Relaxed structures from a DFT study of one Al atom on free-standing monolayer 1H-WS2 with one W vacancy

They can include metastable forms and reference structures, such as a clean host or a free molecule. Learned potentials proposed many of the starting structures, and made any amorphous part.

A slab (AlS54W26, net moment 1 μB), relaxed in r2SCAN+rVV10:
81
Lattice="14.2655 8.2362 0 -14.2655 8.2362 0 0 0 17" pbc="T T F"
S -3.164 1.826 6.948
S 3.162 1.826 6.948
S -7.912 4.567 6.938
S -4.752 4.575 6.935
S -1.59 4.613 6.924
S 1.587 4.613 6.924
S 4.75 4.576 6.935
S 7.91 4.567 6.938
S -9.477 7.305 6.924
S -6.333 7.317 6.935
S -3.172 7.33 6.934
S -0.001 7.337 6.937
S 3.17 7.33 6.934
S 6.331 7.317 6.934
S 9.475 7.305 6.924
S -7.928 10.063 6.935
S -4.764 10.061 6.935
S -1.589 10.07 6.935
S 1.586 10.07 6.935
S 4.762 10.061 6.934
S 7.926 10.063 6.935
S -3.202 12.79 6.924
S -0.001 12.82 6.948
S 3.2 12.79 6.923
S -0.001 1.86 6.968
S -12.655 7.306 6.967
S 12.653 7.306 6.968
Al -0.001 0 8.499
W -4.756 2.745 8.5
W 4.754 2.745 8.5
W -1.601 2.817 8.5
W 1.599 2.817 8.5
W -9.497 5.482 8.5
W -6.332 5.489 8.5
W -3.172 5.504 8.5
W -0.001 5.507 8.5
W 3.17 5.504 8.5
W 6.329 5.489 8.5
W 9.495 5.482 8.5
W -11.026 8.213 8.499
W -7.915 8.23 8.5
W -4.756 8.236 8.5
W -1.59 8.245 8.5
W 1.588 8.245 8.5
W 4.754 8.236 8.5
W 7.912 8.23 8.5
W 11.024 8.213 8.5
W -6.347 10.974 8.5
W -3.182 10.974 8.5
W -0.001 10.981 8.5
W 3.18 10.974 8.5
W 6.345 10.974 8.5
W -1.641 13.677 8.5
W 1.639 13.677 8.499
S -0.001 1.86 10.032
S -12.656 7.306 10.031
S 12.653 7.306 10.032
S -3.164 1.826 10.052
S 3.162 1.826 10.052
S -7.913 4.568 10.063
S -4.752 4.575 10.065
S -1.59 4.613 10.076
S 1.588 4.613 10.076
S 4.75 4.575 10.065
S 7.91 4.567 10.063
S -9.477 7.305 10.076
S -6.333 7.317 10.066
S -3.172 7.33 10.066
S -0.001 7.337 10.063
S 3.17 7.33 10.066
S 6.331 7.317 10.066
S 9.475 7.305 10.076
S -7.928 10.063 10.065
S -4.764 10.061 10.066
S -1.588 10.07 10.065
S 1.586 10.07 10.065
S 4.761 10.061 10.066
S 7.926 10.063 10.065
S -3.202 12.79 10.077
S -0.001 12.82 10.052
S 3.2 12.79 10.076

A slab (S54W26), relaxed in r2SCAN+rVV10:
80
Lattice="14.2655 8.2362 0 -14.2655 8.2362 0 0 0 17" pbc="T T F"
S -0.001 1.933 6.939
S -7.9 4.58 6.932
S -4.739 4.583 6.934
S -1.588 4.644 6.938
S 1.586 4.643 6.938
S 4.736 4.583 6.934
S 7.897 4.58 6.932
S -12.61 7.299 6.942
S -9.469 7.318 6.939
S -6.327 7.328 6.934
S 6.325 7.328 6.934
S 9.467 7.318 6.939
S 12.607 7.299 6.942
S -3.167 7.36 6.934
S -0.001 7.372 6.932
S 3.165 7.36 6.934
S -7.946 10.077 6.934
S -4.775 10.08 6.934
S -1.584 10.108 6.935
S 1.582 10.108 6.935
S 4.772 10.08 6.934
S 7.944 10.077 6.935
S -3.212 12.806 6.939
S 3.209 12.806 6.939
S -3.123 1.822 6.961
S 3.12 1.822 6.961
S -0.001 12.888 6.961
W -4.731 2.75 8.5
W -1.534 2.812 8.501
W 1.532 2.812 8.501
W 4.729 2.75 8.5
W -9.476 5.49 8.501
W -6.322 5.497 8.499
W -3.176 5.533 8.499
W 3.173 5.533 8.499
W 6.319 5.497 8.499
W 9.474 5.49 8.501
W -0.001 5.551 8.5
W -11.082 8.188 8.502
W -7.905 8.249 8.5
W 7.903 8.249 8.5
W 11.08 8.188 8.502
W -4.756 8.256 8.499
W -1.584 8.28 8.499
W 1.582 8.28 8.499
W 4.754 8.256 8.499
W -6.363 10.991 8.499
W -3.188 10.986 8.5
W -0.001 11.03 8.501
W 3.186 10.986 8.5
W 6.361 10.991 8.499
W -1.653 13.768 8.503
W 1.65 13.768 8.503
S -3.124 1.823 10.042
S 3.122 1.823 10.042
S -0.001 12.886 10.043
S -0.001 1.937 10.067
S -7.899 4.579 10.067
S -4.739 4.583 10.065
S -1.589 4.645 10.062
S 1.586 4.645 10.062
S 4.736 4.583 10.065
S 7.896 4.579 10.067
S -12.607 7.298 10.068
S -9.467 7.318 10.063
S -6.327 7.328 10.065
S 6.324 7.328 10.065
S 9.464 7.318 10.063
S 12.604 7.298 10.068
S -3.167 7.36 10.065
S -0.001 7.372 10.067
S 3.165 7.36 10.065
S -7.946 10.077 10.065
S -4.775 10.08 10.065
S -1.585 10.107 10.065
S 1.582 10.107 10.065
S 4.773 10.08 10.065
S 7.943 10.077 10.065
S -3.213 12.804 10.063
S 3.211 12.804 10.063
